Relaxed crystal structures

SrYSi4 (I-4m2), relaxed in r2SCAN:
{"group": "I-4m2", "cell": {"a": 4.335, "c": 13.423}, "sites": [["Sr", "2a", 0, 0, 0], ["Y", "2c", 0, 0.5, 0.25], ["Si", "4e", 0, 0, 0.4114], ["Si", "4f", 0, 0.5, 0.6662]]}

Sr2NiSi3 (P6/mmm), relaxed in r2SCAN:
{"group": "P6/mmm", "cell": {"a": 8.107, "c": 4.672}, "sites": [["Sr", "1a", 0, 0, 0], ["Sr", "3f", 0.5, 0, 0], ["Ni", "2d", "1/3", "2/3", 0.5], ["Si", "6m", 0.1721, 0.3442, 0.5]]}

Sr2CuSi3 (P6/mmm), relaxed in r2SCAN:
{"group": "P6/mmm", "cell": {"a": 8.187, "c": 4.671}, "sites": [["Sr", "1a", 0, 0, 0], ["Sr", "3f", 0.5, 0, 0], ["Cu", "2d", "1/3", "2/3", 0.5], ["Si", "6m", 0.1685, 0.337, 0.5]]}

Sr2YSi6 (I41/amd), relaxed in r2SCAN:
{"group": "I4_1/amd", "origin": 1, "cell": {"a": 4.376, "c": 40.589}, "sites": [["Y", "4a", 0, 0, 0], ["Sr", "8e", 0, 0, 0.333], ["Si", "8e", 0, 0, 0.1387], ["Si", "8e", 0, 0, 0.1965], ["Si", "8e", 0, 0, 0.4722]]}

Sr2LuSi6 (I41/amd), relaxed in r2SCAN:
{"group": "I4_1/amd", "origin": 1, "cell": {"a": 4.353, "c": 40.386}, "sites": [["Lu", "4a", 0, 0, 0], ["Sr", "8e", 0, 0, 0.3328], ["Si", "8e", 0, 0, 0.1388], ["Si", "8e", 0, 0, 0.1971], ["Si", "8e", 0, 0, 0.4723]]}

SrY2Si6 (I41/amd), relaxed in r2SCAN:
{"group": "I4_1/amd", "origin": 1, "cell": {"a": 4.278, "c": 40.134}, "sites": [["Sr", "4a", 0, 0, 0], ["Y", "8e", 0, 0, 0.3338], ["Si", "8e", 0, 0, 0.1374], ["Si", "8e", 0, 0, 0.194], ["Si", "8e", 0, 0, 0.4704]]}
